Relaxed point defects in Ge5As4 (P21/m)

Each is one defect in a periodic cell, named by the atoms that it adds and removes. Nearby atoms may have rearranged, and its site needn't be the most stable one. Unless it was free, the lattice is the bulk crystal's, which may come from another functional.

In in place of one Ge atom (As48Ge59In, charge +1), relaxed in r2SCAN:
108
Lattice="0 11.3862 0 -3.8026 0 17.3669 22.2483 0 -0.0355" pbc="T T T"
Ge 6.801 2.842 0.187
Ge 6.81 6.639 0.187
Ge 6.81 10.431 0.188
Ge 17.754 0.946 0.395
Ge 17.756 4.744 0.395
Ge 17.746 8.539 0.39
Ge 1.756 0.946 1.083
Ge 1.755 4.748 1.084
Ge 1.755 8.538 1.097
Ge 12.616 2.846 1.153
Ge 12.614 6.639 1.152
Ge 12.614 10.438 1.153
Ge 9.561 0.947 1.283
Ge 20.598 2.85 1.306
Ge 9.561 4.739 1.283
Ge 20.584 6.661 1.293
Ge 9.563 8.536 1.284
Ge 20.585 10.43 1.294
As 7.16 0.944 1.724
As 3.181 2.847 1.72
As 7.16 4.74 1.724
As 3.188 6.641 1.727
As 7.163 8.535 1.727
As 3.186 10.438 1.726
As 14.019 0.949 1.862
As 18.23 2.847 1.906
As 14.02 4.745 1.861
As 18.223 6.645 1.905
As 14.016 8.539 1.858
As 18.222 10.437 1.906
Ge -0.44 0.934 2.142
Ge -0.442 4.77 2.14
Ge -0.433 8.546 2.179
As 10.563 2.843 2.486
As 10.561 6.637 2.484
As 10.561 10.436 2.485
Ge -0.273 0.956 4.563
Ge -0.282 4.749 4.561
Ge -0.344 8.548 4.62
As 1.164 2.858 5.146
As 19.593 0.958 5.292
As 19.584 4.761 5.289
As 19.511 8.556 5.273
As 1.011 6.658 5.457
As 1.02 10.436 5.456
Ge 19.725 2.863 6.799
Ge 19.732 6.669 6.833
Ge 19.739 10.44 6.838
In 0.185 2.854 7.544
Ge -0.165 6.676 7.603
Ge -0.157 10.424 7.605
As 17.972 2.853 8.445
As 17.856 6.653 8.4
As 17.86 10.445 8.401
As 0.628 8.548 8.93
As 0.657 0.804 9.03
As 0.645 4.907 9.026
Ge 18.672 8.549 9.738
Ge 18.694 0.92 9.762
Ge 18.683 4.791 9.762
Ge -1.237 8.547 10.527
Ge -1.208 0.938 10.558
Ge -1.217 4.778 10.556
As 17.484 0.955 11.875
As 17.479 4.748 11.877
As 17.465 8.545 11.86
As -1.017 2.859 12.082
As -1.045 6.67 12.111
As -1.043 10.425 12.109
Ge 18.829 2.854 12.709
Ge 18.806 6.66 12.716
Ge 18.808 10.433 12.716
As 7.825 0.946 14.856
As 7.824 4.739 14.855
As 7.826 8.536 14.856
Ge 18.845 2.844 15.147
Ge 18.831 6.644 15.153
Ge 18.83 10.429 15.153
As 0.175 0.942 15.419
As 0.174 4.746 15.419
As 0.171 8.537 15.429
As 4.365 2.841 15.493
As 4.369 6.637 15.49
As 4.369 10.432 15.491
As 15.207 0.954 15.613
As 11.224 2.846 15.625
As 15.206 4.744 15.611
As 11.222 6.64 15.623
As 15.186 8.541 15.598
As 11.221 10.438 15.623
Ge -2.19 0.942 16.013
Ge -2.19 4.746 16.015
Ge -2.193 8.537 16.026
Ge 8.82 2.843 16.062
Ge 8.819 6.637 16.06
Ge 8.819 10.435 16.062
Ge 5.773 0.945 16.193
Ge 16.651 2.85 16.231
Ge 5.773 4.739 16.192
Ge 16.634 6.653 16.222
Ge 5.775 8.536 16.194
Ge 16.633 10.43 16.223
Ge 0.629 2.845 16.932
Ge 0.636 6.639 16.941
Ge 0.637 10.437 16.941
Ge 11.572 0.95 17.163
Ge 11.573 4.744 17.163
Ge 11.567 8.54 17.16

In in place of one Ge atom (As48Ge59In, atomic moments summing to 0.6 μB), relaxed in r2SCAN:
108
Lattice="0 11.3862 0 -3.8026 0 17.3669 22.2483 0 -0.0355" pbc="T T T"
Ge 6.787 2.844 0.175
Ge 6.791 6.639 0.177
Ge 6.792 10.434 0.177
Ge 17.773 0.949 0.4
Ge 17.772 4.743 0.4
Ge 17.764 8.538 0.394
Ge 1.742 0.949 1.084
Ge 1.743 4.749 1.086
Ge 1.746 8.543 1.095
Ge 12.62 2.845 1.153
Ge 12.619 6.64 1.153
Ge 12.618 10.438 1.153
Ge 9.558 0.949 1.278
Ge 20.61 2.851 1.307
Ge 9.558 4.743 1.277
Ge 20.597 6.657 1.298
Ge 9.559 8.539 1.278
Ge 20.596 10.431 1.298
As 7.159 0.947 1.713
As 3.175 2.848 1.717
As 7.159 4.74 1.714
As 3.181 6.643 1.722
As 7.161 8.537 1.714
As 3.182 10.442 1.721
As 14.025 0.948 1.857
As 18.244 2.846 1.912
As 14.024 4.744 1.857
As 18.236 6.644 1.908
As 14.021 8.54 1.856
As 18.235 10.434 1.908
Ge -0.442 0.936 2.169
Ge -0.441 4.767 2.17
Ge -0.432 8.545 2.2
As 10.562 2.845 2.478
As 10.561 6.64 2.478
As 10.561 10.437 2.479
Ge -0.316 0.955 4.597
Ge -0.319 4.746 4.597
Ge -0.352 8.544 4.645
As 1.122 2.854 5.181
As 19.554 0.959 5.302
As 19.552 4.749 5.302
As 19.511 8.547 5.296
As 1.001 6.649 5.467
As 1.002 10.441 5.468
Ge 19.769 2.855 6.844
Ge 19.749 6.651 6.847
Ge 19.75 10.444 6.847
In 0.155 2.855 7.608
Ge -0.154 6.653 7.629
Ge -0.153 10.437 7.63
As 17.917 2.854 8.415
As 17.847 6.648 8.386
As 17.848 10.448 8.387
As 0.636 8.545 8.935
As 0.713 0.792 9.073
As 0.714 4.916 9.074
Ge 18.694 0.935 9.732
Ge 18.694 4.776 9.73
Ge 18.668 8.549 9.716
Ge -1.211 0.935 10.538
Ge -1.212 4.778 10.537
Ge -1.245 8.55 10.512
As 17.464 8.547 11.844
As 17.495 0.958 11.856
As 17.495 4.748 11.855
As -1.005 2.857 12.068
As -1.046 6.672 12.096
As -1.045 10.426 12.096
Ge 18.843 2.855 12.683
Ge 18.809 6.663 12.693
Ge 18.811 10.433 12.692
As 7.827 0.947 14.865
As 7.827 4.74 14.864
As 7.829 8.537 14.865
Ge 18.844 2.846 15.125
Ge 18.828 6.645 15.132
Ge 18.828 10.433 15.131
As 0.162 0.947 15.414
As 0.16 4.751 15.415
As 0.155 8.542 15.419
As 4.363 2.843 15.484
As 4.366 6.638 15.486
As 4.366 10.432 15.485
As 15.213 0.95 15.611
As 11.231 2.846 15.626
As 15.213 4.742 15.611
As 11.228 6.641 15.627
As 15.196 8.54 15.597
As 11.229 10.438 15.627
Ge -2.203 0.944 16.011
Ge -2.204 4.747 16.013
Ge -2.209 8.539 16.021
Ge 8.832 2.844 16.064
Ge 8.83 6.638 16.064
Ge 8.83 10.436 16.064
Ge 5.768 0.946 16.189
Ge 16.659 2.846 16.23
Ge 5.769 4.739 16.188
Ge 16.643 6.65 16.226
Ge 5.771 8.535 16.189
Ge 16.643 10.429 16.226
Ge 0.614 2.848 16.926
Ge 0.619 6.645 16.932
Ge 0.619 10.438 16.932
Ge 11.596 0.95 17.164
Ge 11.596 4.744 17.164
Ge 11.59 8.54 17.163

In in place of one Ge atom (As48Ge59In, charge -1), relaxed in r2SCAN:
108
Lattice="0 11.3862 0 -3.8026 0 17.3669 22.2483 0 -0.0355" pbc="T T T"
Ge 17.726 0.939 0.187
Ge 17.728 4.749 0.19
Ge 17.783 8.538 0.247
Ge 6.797 2.845 0.286
Ge 6.795 6.639 0.281
Ge 6.795 10.438 0.278
Ge 12.672 2.847 1.017
Ge 12.658 6.644 1.016
Ge 12.658 10.432 1.014
Ge 1.719 8.544 1.144
Ge 1.718 0.942 1.171
Ge 1.717 4.758 1.173
Ge 9.609 0.948 1.277
Ge 9.61 4.743 1.277
Ge 20.584 6.635 1.321
Ge 9.598 8.538 1.276
Ge 20.586 10.45 1.32
In 20.388 2.848 1.495
As 14.092 0.939 1.65
As 17.812 2.843 1.74
As 14.093 4.754 1.651
As 14.085 8.539 1.668
As 7.229 0.946 1.803
As 3.144 2.85 1.826
As 7.23 4.743 1.803
As 18.169 6.621 1.764
As 3.158 6.654 1.802
As 7.219 8.539 1.8
As 3.16 10.433 1.802
As 18.169 10.455 1.763
Ge 21.757 8.542 2.174
Ge -0.433 0.904 2.293
Ge -0.436 4.795 2.292
As 10.669 2.845 2.427
As 10.659 6.643 2.428
As 10.658 10.433 2.426
Ge -0.299 0.899 4.706
Ge -0.302 4.788 4.704
Ge -0.352 8.538 4.668
As 19.563 0.937 5.358
As 19.559 4.753 5.355
As 19.522 8.538 5.355
As 1.024 2.846 5.494
As 1.027 6.679 5.539
As 1.03 10.398 5.54
Ge 19.791 2.847 6.895
Ge 19.78 6.647 6.907
Ge 19.781 10.429 6.908
Ge -0.114 2.845 7.654
Ge -0.124 6.661 7.685
Ge -0.123 10.414 7.686
As 17.885 2.847 8.428
As 17.876 6.644 8.441
As 17.876 10.436 8.441
As 0.702 0.945 8.991
As 0.701 4.748 8.991
As 0.699 8.539 9.04
Ge 18.708 0.952 9.759
Ge 18.708 4.745 9.758
Ge 18.704 8.541 9.768
Ge -1.198 0.951 10.534
Ge -1.198 4.744 10.535
Ge -1.207 8.541 10.563
As 17.55 0.961 11.905
As 17.55 4.735 11.905
As 17.543 8.541 11.914
As -0.956 2.847 12.082
As -0.977 6.636 12.099
As -0.976 10.448 12.1
Ge 18.909 2.849 12.739
Ge 18.882 6.638 12.736
Ge 18.883 10.447 12.736
As 7.731 0.943 14.779
As 7.731 4.745 14.778
As 7.693 8.535 14.762
Ge 18.851 2.845 15.175
Ge 18.899 6.636 15.173
Ge 18.9 10.441 15.173
As 11.161 2.846 15.402
As 11.135 6.669 15.39
As 11.134 10.407 15.389
As 15.279 0.932 15.468
As 0.197 0.964 15.532
As 0.195 4.738 15.531
As 15.277 4.757 15.468
As 4.294 6.633 15.544
As 0.217 8.544 15.515
As 15.321 8.536 15.528
As 4.296 10.438 15.543
As 4.306 2.842 15.55
Ge 8.785 2.844 15.931
Ge 8.764 6.658 15.927
Ge 8.763 10.413 15.926
Ge -2.18 0.961 16.088
Ge -2.182 4.731 16.09
Ge -2.16 8.539 16.065
Ge 5.734 0.942 16.189
Ge 16.656 2.845 16.244
Ge 5.734 4.743 16.189
Ge 16.699 6.619 16.229
Ge 5.714 8.535 16.188
Ge 16.699 10.454 16.227
Ge 11.578 0.912 16.896
Ge 11.58 4.778 16.897
Ge 11.609 8.539 16.938
Ge 0.625 6.644 17.042
Ge 0.625 10.442 17.042
Ge 0.621 2.851 17.067
